Relaxed crystal structures

HfTe (P-6m2), relaxed in r2SCAN+D4:
{"group": "P-6m2", "cell": {"a": 3.737, "c": 3.846}, "sites": [["Hf", "1a", 0, 0, 0], ["Te", "1d", "1/3", "2/3", 0.5]]}

HfAsTe (Immm), relaxed in r2SCAN+D4:
{"group": "Immm", "cell": {"a": 3.708, "b": 13.369, "c": 5.393}, "sites": [["Hf", "4h", 0, 0.1195, 0.5], ["Te", "4g", 0, 0.2096, 0], ["As", "4j", 0.5, 0, 0.2417]]}

HfSbTe (Immm), relaxed in r2SCAN+D4:
{"group": "Immm", "cell": {"a": 3.893, "b": 13.462, "c": 5.762}, "sites": [["Hf", "4h", 0, 0.1281, 0.5], ["Te", "4g", 0, 0.2096, 0], ["Sb", "4j", 0.5, 0, 0.243]]}
